Relaxed surfaces of CaIn4Te3 (I4/mcm)

Miller indices refer to the conventional cell with roughly a = 8.5 Å, c = 12.6 Å. A slab's termination, or an adsorbate's site, needn't be the most stable one. Unless it was free, the lattice is the bulk crystal's, which may come from another functional.

A (110) slab (4 Ca, 16 In and 12 Te atoms), relaxed in r2SCAN with the first 12 atoms held:
32
Lattice="8.908 0 0 -0.2542 8.9044 0 0 0 27.4367" pbc="T T F"
Te 6.49 6.678 11.641
In 3.686 0.747 11.909
In 0.641 3.706 11.909
In 6.483 0.551 13.718
Te 0.716 0.736 13.718
Te 3.611 3.716 13.718
In 6.751 3.901 13.718
In 0.366 6.497 13.718
In 3.707 6.86 13.718
In 3.686 0.747 15.528
In 0.641 3.706 15.528
Te 6.49 6.678 15.796
Te 7.925 8.155 7.804
In 8.383 2.637 7.887
In 2.397 8.455 7.887
In 8.381 5.559 9.246
In 5.318 8.536 9.246
Te 2.188 2.251 9.601
Te 6.632 2.27 10.537
Te 2.08 6.694 10.537
Ca 0.052 0.053 10.7
Ca 4.321 4.446 10.727
Ca 0.006 0.006 16.71
Ca 4.275 4.399 16.737
Te 6.603 2.182 16.9
Te 1.993 6.662 16.9
Te 2.139 2.201 17.836
In 7.663 4.821 18.191
In 4.6 7.797 18.191
In 4.851 1.815 19.549
In 1.676 4.901 19.549
Te 5.055 5.202 19.633

A (110) slab (4 Ca, 16 In and 12 Te atoms), relaxed in r2SCAN with the first 13 atoms held:
32
Lattice="8.908 0 0 -0.2542 8.9044 0 0 0 25.627" pbc="T T F"
In 6.483 0.551 11.909
Te 0.716 0.736 11.909
Te 3.611 3.716 11.909
In 6.751 3.901 11.909
In 0.366 6.497 11.909
In 3.707 6.86 11.909
In 3.686 0.747 13.718
In 0.641 3.706 13.718
Te 6.49 6.678 13.986
Ca 0 0 15.013
Te 6.617 2.226 15.013
Ca 4.327 4.452 15.013
Te 2.036 6.678 15.013
In 8.38 4.842 7.677
In 4.601 8.514 7.677
Te 2.163 2.226 7.934
Te 6.617 2.226 8.82
Te 2.036 6.678 8.82
Ca 0.05 0.051 8.894
Ca 4.277 4.401 8.894
Te 6.49 6.678 9.65
In 3.587 0.843 10.26
In 0.74 3.609 10.26
Te 2.163 2.226 16.159
In 7.818 5.388 16.59
In 5.162 7.969 16.59
In 5.007 2.017 17.872
In 8.228 2.435 17.872
In 1.873 5.063 17.872
In 2.2 8.294 17.872
Te 5.006 5.151 17.953
Te 7.975 8.206 17.953

A (001) slab (4 Ca, 16 In and 12 Te atoms), relaxed in r2SCAN with the first 10 atoms held:
32
Lattice="8.78 0 0 0 8.78 0 0 0 27.7963" pbc="T T F"
In 3.11 1.28 12.827
In 7.5 3.11 12.827
In 1.28 5.67 12.827
In 5.67 7.5 12.827
Te 0 0 13.898
Te 4.39 4.39 13.898
In 5.67 1.28 14.969
In 1.28 3.11 14.969
In 7.5 5.67 14.969
In 3.11 7.5 14.969
Te 0 0 7.641
In 2.926 0.846 8.441
In 7.934 2.926 8.441
In 0.846 5.854 8.441
In 5.854 7.934 8.441
Te 5.912 1.553 10.649
Te 1.553 2.868 10.649
Te 7.227 5.912 10.649
Te 2.868 7.227 10.649
Ca 0 0 10.777
Ca 4.39 4.39 10.796
Ca 0 0 17
Ca 4.39 4.39 17.019
Te 2.837 1.522 17.148
Te 7.258 2.837 17.148
Te 1.522 5.943 17.148
Te 5.943 7.258 17.148
In 5.236 1.464 19.355
In 1.464 3.544 19.355
In 7.316 5.236 19.355
In 3.544 7.316 19.355
Te 4.39 4.39 20.155

A (100) slab (6 Ca, 24 In and 18 Te atoms), relaxed in r2SCAN with the first 16 atoms held:
48
Lattice="8.78 0 0 0 12.7763 0 0 0 26.9103" pbc="T T F"
Ca 4.39 0 11.9
Te 4.39 3.194 11.9
Ca 4.39 6.388 11.9
Te 4.39 9.582 11.9
In 7.5 2.123 13.18
In 1.28 4.265 13.18
In 1.28 8.511 13.18
In 7.5 10.653 13.18
Te 1.469 0 13.369
Te 7.311 6.388 13.369
Te 5.859 0 14.821
Te 2.921 6.388 14.821
In 3.11 2.123 15.01
In 5.67 4.265 15.01
In 5.67 8.511 15.01
In 3.11 10.653 15.01
Te 0 3.194 7.392
Te 0 9.582 7.392
Ca 0.232 0 7.74
Ca 8.548 6.388 7.74
In 5.899 2.612 8.793
In 2.881 3.776 8.793
In 2.881 9 8.793
In 5.899 10.164 8.793
Te 2.955 0 9.088
Te 5.825 6.388 9.088
Te 7.27 0 10.321
Te 1.51 6.388 10.321
In 1.16 1.97 10.741
In 7.62 4.418 10.741
In 7.62 8.358 10.741
In 1.16 10.806 10.741
Ca 0.008 0 16.219
Ca 8.772 6.388 16.219
Te 0 3.194 16.357
Te 0 9.582 16.357
Te 2.911 0 17.566
In 5.752 2.018 17.625
In 3.028 4.37 17.625
Te 5.869 6.388 17.566
In 3.028 8.406 17.625
In 5.752 10.758 17.625
Te 7.579 0 19.133
Te 1.201 6.388 19.133
In 1.165 2.054 19.185
In 7.615 4.334 19.185
In 7.615 8.442 19.185
In 1.165 10.722 19.185

A (101) slab (4 Ca, 16 In and 12 Te atoms), relaxed in r2SCAN with the first 13 atoms held:
32
Lattice="8.78 0 0 -4.39 7.7511 0 0 0 29.7874" pbc="T T F"
Te 7.311 1.947 12.486
In 1.28 7.018 12.637
Te 4.39 5.411 13.085
In 1.28 3.803 13.533
Te 2.921 1.124 13.683
In -1.28 5.569 14.746
Ca 0 0.292 14.894
In 5.67 2.766 15.041
Te 1.469 7.211 16.104
In 3.11 4.532 16.255
Te 0 2.925 16.703
In 3.11 1.317 17.151
Te -2.921 6.389 17.301
In 3.225 2.794 7.475
Te 5.489 4.467 8.829
Ca -0.406 5.283 8.872
Te 4.423 0.488 9.175
In 7.457 1.44 9.276
Te 1.701 3.585 10.16
In 3.478 6.237 10.218
In 1.633 0.453 10.869
Ca 4.456 2.753 11.352
In -1.638 5.202 11.815
Ca -0.051 5.538 18.409
In 5.581 2.982 18.676
In 7.296 0.027 18.973
Te 2.872 4.694 19.45
In 0.896 2.173 19.668
Te 4.404 0.339 20.238
In -2.834 6.789 20.666
Te -1.298 3.956 20.854
In 1.116 5.696 21.995
